Relaxed surfaces of FeCrO3 (R32)

Miller indices refer to the conventional cell with roughly a = 5.0 Å, c = 13.7 Å. A slab's termination, or an adsorbate's site, needn't be the most stable one. Unless it was free, the lattice is the bulk crystal's, which may come from another functional.

A (01-12) slab (12 Cr, 12 Fe and 36 O atoms), relaxed in r2SCAN+U:
60
Lattice="5.0138 0 0 0 10.8185 0 0 0 23.8979" pbc="T T F"
O 0.797 0.663 7.234
O 1.696 3.334 7.225
O 0.797 6.072 7.234
O 1.696 8.743 7.225
Cr 2.396 1.556 7.649
Fe 0.132 4.282 7.643
Cr 2.396 6.965 7.649
Fe 0.132 9.692 7.643
O 4.004 2.721 8.184
O 3.445 5.391 8.201
O 4.004 8.131 8.184
O 3.445 10.8 8.201
Fe 4.968 1.215 8.98
Cr 2.512 3.847 8.967
Fe 4.967 6.625 8.98
Cr 2.512 9.257 8.967
O 1.755 1.993 9.412
O 1.755 7.402 9.412
O 0.797 4.675 9.475
O 0.797 10.084 9.476
O 4.258 1.074 10.822
O 3.31 3.798 10.796
O 4.258 6.483 10.822
O 3.31 9.208 10.796
Fe 2.527 1.902 11.229
Cr 0.004 4.635 11.234
Fe 2.527 7.311 11.229
Cr 0.004 10.044 11.234
O 1.524 0.381 11.949
O 0.96 3.086 11.949
O 1.524 5.79 11.949
O 0.96 8.495 11.949
Cr 0.004 1.536 12.663
Fe 2.527 4.27 12.669
Cr 0.004 6.946 12.664
Fe 2.527 9.679 12.668
O 3.31 2.373 13.102
O 4.258 5.097 13.076
O 3.31 7.782 13.102
O 4.258 10.506 13.076
O 0.797 1.496 14.422
O 0.797 6.905 14.422
O 1.755 4.179 14.486
O 1.755 9.588 14.486
Cr 2.512 2.324 14.931
Fe 4.968 4.956 14.918
Cr 2.512 7.733 14.931
Fe 4.967 10.365 14.918
O 3.445 0.78 15.697
O 4.004 3.45 15.714
O 3.445 6.189 15.697
O 4.004 8.859 15.714
Cr 2.396 4.616 16.249
Cr 2.396 10.025 16.249
Fe 0.132 1.889 16.255
Fe 0.132 7.298 16.255
O 0.797 0.099 16.664
O 1.696 2.837 16.673
O 0.797 5.508 16.664
O 1.696 8.246 16.673

A (0001) slab (8 Cr, 8 Fe and 24 O atoms), relaxed in r2SCAN+U with the first 20 atoms held:
40
Lattice="5.0138 0 0 -2.5069 4.3421 0 0 0 32.0796" pbc="T T F"
Fe 0 2.895 11.71
O 1.515 0 12.595
O -0.757 1.312 12.595
O 1.75 3.03 12.595
Fe 2.507 1.447 13.48
Cr 0 0 13.959
O 3.287 0.097 14.88
O 0.947 1.447 14.88
O 3.287 2.798 14.88
Cr 0 2.895 15.801
Fe 2.507 1.447 16.279
O -0.757 1.583 17.165
O 1.515 2.895 17.165
O -0.757 4.206 17.165
Fe 0 0 18.05
Cr 0 2.895 18.528
O 3.454 0 19.449
O 0.78 1.351 19.449
O -1.727 2.991 19.449
Cr 2.507 1.447 20.37
O 1.781 0.101 8.062
O 4.036 1.491 8.062
O 1.704 2.749 8.062
Fe 0 0 8.403
Fe 0 2.895 8.822
Cr 2.507 1.447 9.278
O 0.751 1.483 10.283
O -1.598 2.95 10.283
O 0.847 4.251 10.283
Cr 0 0 11.282
Fe 0 0 20.844
O 1.756 0.107 21.737
O 4.043 1.467 21.737
O 1.721 2.768 21.737
Fe 0 2.895 22.781
Cr 2.507 1.447 23.02
O 0.845 1.511 24.024
O -1.621 2.854 24.024
O 0.775 4.318 24.024
Cr 0 0 24.49

A (11-20) slab (20 Cr, 20 Fe and 60 O atoms), relaxed in r2SCAN+U with the first 32 atoms held:
100
Lattice="8.6841 0 0 -2.8947 9.139 0 0 0 26.2473" pbc="T T F"
O 1.351 0 11.419
O 7.334 0 11.419
O 1.544 4.57 11.419
O 4.245 4.57 11.419
O 4.342 0 11.587
O -1.447 4.57 11.587
O 5.789 2.285 12.154
O 0 6.854 12.154
O 0.136 2.285 12.389
O 2.759 2.285 12.389
O 3.03 6.854 12.389
O 5.654 6.854 12.389
Cr 1.447 0.921 13.146
Fe 4.342 1.399 13.146
Fe 7.237 3.17 13.146
Cr 1.447 3.649 13.146
Cr 4.342 5.49 13.146
Fe -1.447 5.969 13.146
Fe 1.447 7.74 13.146
Cr 4.342 8.218 13.146
O 2.991 0 13.926
O 5.693 0 13.926
O -0.097 4.57 13.926
O 5.886 4.57 13.926
O 0 0 14.093
O 2.895 4.57 14.093
O 1.447 2.285 14.661
O 4.342 6.854 14.661
O 4.478 2.285 14.896
O 7.101 2.285 14.896
O -1.312 6.854 14.896
O 1.312 6.854 14.896
O 5.789 2.285 7.222
O 0 6.854 7.222
O 2.735 2.231 7.447
O 0.16 2.339 7.447
O 5.63 6.8 7.447
O 3.054 6.908 7.447
Fe 4.398 1.554 8.121
Fe 7.18 3.015 8.121
Fe -1.391 6.124 8.121
Fe 1.391 7.585 8.121
Cr 1.474 1.013 8.209
Cr 1.421 3.557 8.209
Cr 4.369 5.582 8.209
Cr 4.315 8.126 8.209
O 3.023 0.006 8.853
O -0.129 4.563 8.853
O 5.918 4.576 8.853
O 2.766 9.133 8.853
O 0 0 9.087
O 2.895 4.57 9.087
O 1.447 2.285 9.679
O 4.342 6.854 9.679
O 4.487 2.302 9.911
O 7.091 2.268 9.911
O 1.302 6.837 9.911
O -1.302 6.871 9.911
Cr 5.772 0.91 10.614
Cr 5.807 3.66 10.614
Cr -0.018 5.479 10.614
Cr 0.018 8.229 10.614
Fe -0.037 1.376 10.661
Fe 2.932 3.194 10.661
Fe 2.858 5.945 10.661
Fe 5.826 7.763 10.661
Cr 5.801 0.932 15.632
Cr 5.778 3.638 15.632
Cr 0.012 5.501 15.632
Cr -0.012 8.207 15.632
Fe 0.011 1.425 15.689
Fe 2.884 3.144 15.689
Fe 2.906 5.995 15.689
Fe 5.778 7.714 15.689
O 1.36 0.023 16.394
O 1.535 4.546 16.394
O 4.254 4.593 16.394
O 4.43 9.116 16.394
O 4.342 0 16.51
O -1.447 4.57 16.51
O 5.789 2.285 17.178
O 0 6.854 17.178
O 0.131 2.259 17.479
O 2.763 2.311 17.479
O 3.026 6.828 17.479
O 5.658 6.88 17.479
Cr 1.411 0.775 18.144
Fe 4.332 1.293 18.093
Fe 7.247 3.276 18.093
Cr 1.484 3.795 18.144
Cr 4.306 5.344 18.144
Fe -1.458 5.863 18.093
Fe 1.458 7.846 18.093
Cr 4.378 8.364 18.144
O 3.013 0.001 18.827
O -0.118 4.569 18.827
O 5.907 4.57 18.827
O 2.777 9.138 18.827
O 0 0 19.002
O 2.895 4.57 19.002

A (11-23) slab (20 Cr, 20 Fe and 60 O atoms), relaxed in r2SCAN+U with the first 28 atoms held:
100
Lattice="8.6841 0 0 -2.8947 10.424 0 0 0 25.0392" pbc="T T F"
O 2.895 4.756 10.611
O 1.447 9.968 10.611
Fe 2.895 2.779 11.306
Fe 1.447 7.991 11.306
Cr 5.789 3.199 11.536
Cr 4.342 8.411 11.536
O 5.789 1.275 12.208
O 4.342 6.487 12.208
O 0.136 1.162 12.414
O 2.759 1.162 12.414
Cr 0 4.814 12.422
O -1.312 6.374 12.414
O 1.312 6.374 12.414
Cr -1.447 10.026 12.422
Fe 4.342 0.021 12.652
O 1.544 3.631 12.662
O 4.245 3.631 12.662
Fe 2.895 5.233 12.652
O 0.097 8.843 12.662
O 2.798 8.843 12.662
O 7.237 3.551 12.809
O 5.789 8.763 12.809
Fe 7.237 1.574 13.503
Fe 5.789 6.786 13.503
Cr 1.447 1.993 13.734
Cr 0 7.205 13.734
O 1.447 0.069 14.405
O 0 5.281 14.405
Cr 7.095 0.169 7.554
Cr 5.648 5.381 7.554
O 5.781 3.596 7.771
O 4.334 8.808 7.771
O 2.771 3.43 7.99
O 0.184 3.516 8.024
O 1.323 8.642 7.99
O -1.264 8.728 8.024
O 2.971 0.866 8.233
Cr 1.474 2.036 8.161
O 1.524 6.078 8.233
Cr 0.027 7.248 8.161
O 0.003 0.672 8.313
O 5.689 0.861 8.318
Fe 4.275 2.336 8.316
O -1.445 5.884 8.313
O 4.242 6.073 8.318
Fe 2.828 7.548 8.316
Fe 7.348 3.862 9.051
Fe 5.9 9.074 9.051
Cr 1.484 4.422 9.204
Cr 0.037 9.634 9.204
O 1.421 2.463 10.029
O -0.026 7.675 10.029
O 7.115 2.334 10.235
O 4.477 2.356 10.242
O 5.667 7.546 10.235
O 3.029 7.568 10.242
Cr 5.78 0.801 10.27
Cr 4.333 6.013 10.27
O -0.085 4.838 10.437
O -1.532 10.05 10.437
Fe 0.003 1.147 10.475
O 5.878 4.825 10.451
Fe -1.444 6.359 10.475
O 4.431 10.037 10.451
Cr 4.319 3.651 14.595
O 2.991 5.167 14.631
O 5.65 5.189 14.643
Cr 2.871 8.863 14.595
O 1.544 10.379 14.631
O 4.202 10.401 14.643
O -0.093 2.445 14.85
O 5.854 2.442 14.819
Fe 7.243 4.034 14.804
O -1.54 7.657 14.85
O 4.407 7.654 14.819
Fe 5.796 9.246 14.804
O 2.899 2.391 14.913
O 1.452 7.603 14.913
Fe 2.794 0.215 15.928
Cr 5.68 0.857 15.915
Fe 1.347 5.427 15.928
Cr 4.232 6.069 15.915
Cr 0.048 2.406 16.742
O 7.388 3.879 16.748
O 4.312 4.114 16.676
Cr -1.399 7.618 16.742
O 5.941 9.091 16.748
O 2.864 9.326 16.676
Fe 2.903 2.706 16.839
Fe 1.456 7.918 16.839
O 1.376 3.828 16.914
O -0.071 9.04 16.914
O 1.525 1.29 17.03
O 4.19 1.265 16.978
O 0.078 6.502 17.03
O 2.742 6.477 16.978
O 7.239 1.219 17.181
O 5.791 6.431 17.181
Fe 5.932 4.634 17.429
Fe 4.485 9.846 17.429
